Relaxed crystal structures

Th6Cd23 (Fm-3m), relaxed in r2SCAN:
{"group": "Fm-3m", "cell": {"a": 14.019}, "sites": [["Th", "24e", 0.3063, 0, 0], ["Cd", "4a", 0, 0, 0], ["Cd", "24d", 0, 0.25, 0.25], ["Cd", "32f", 0.1203, 0.1203, 0.1203], ["Cd", "32f", 0.3315, 0.3315, 0.3315]]}
